Relaxed structures: Ni5GaSe2

Sheets with different numbers of (001) layers were taken from layered Ni5GaSe2, stacked as in the bulk. Indices refer to the conventional cell of the ordered crystal (I4/mmm). Each sheet stands free in vacuum, and its atoms and in-plane lattice relaxed.

A sheet of Ni5GaSe2 (I4/mmm), 1 layer, relaxed in r2SCAN+rVV10:
8
Lattice="3.5368 0 0 0 3.5368 0 0 0 19.6005" pbc="T T F"
Se 0 0 6.549
Ni 1.768 0 8.028
Ni 0 1.768 8.028
Ni 0 0 9.8
Ga 1.768 1.768 9.8
Ni 1.768 0 11.572
Ni 0 1.768 11.572
Se 0 0 13.052

A sheet of Ni5GaSe2 (I4/mmm), 1 layer, relaxed in rVV10:
8
Lattice="3.6104 0 0 0 3.6104 0 0 0 19.6005" pbc="T T F"
Se 0 0 6.476
Ni 1.805 0 7.983
Ni 0 1.805 7.983
Ni 0 0 9.8
Ga 1.805 1.805 9.8
Ni 1.805 0 11.617
Ni 0 1.805 11.617
Se 0 0 13.125

A sheet of Ni5GaSe2 (I4/mmm), 2 layers, relaxed in r2SCAN+rVV10:
16
Lattice="3.5422 0 0 0 3.5422 0 0 0 28.826" pbc="T T F"
Se 0 0 6.592
Ni 1.771 0 8.068
Ni 0 1.771 8.068
Ni 0 0 9.835
Ga 1.771 1.771 9.842
Ni 1.771 0 11.605
Ni 0 1.771 11.605
Se 0 0 13.079
Se 1.771 1.771 15.747
Ni 1.771 0 17.221
Ni 0 1.771 17.221
Ga 0 0 18.984
Ni 1.771 1.771 18.991
Ni 1.771 0 20.758
Ni 0 1.771 20.758
Se 1.771 1.771 22.234

A sheet of Ni5GaSe2 (I4/mmm), 2 layers, relaxed in rVV10:
16
Lattice="3.6172 0 0 0 3.6172 0 0 0 28.826" pbc="T T F"
Se 0 0 6.476
Ni 1.809 0 7.98
Ni 0 1.809 7.98
Ni 0 0 9.79
Ga 1.809 1.809 9.797
Ni 1.809 0 11.602
Ni 0 1.809 11.602
Se 0 0 13.104
Se 1.809 1.809 15.722
Ni 1.809 0 17.224
Ni 0 1.809 17.224
Ga 0 0 19.029
Ni 1.809 1.809 19.036
Ni 1.809 0 20.846
Ni 0 1.809 20.846
Se 1.809 1.809 22.35
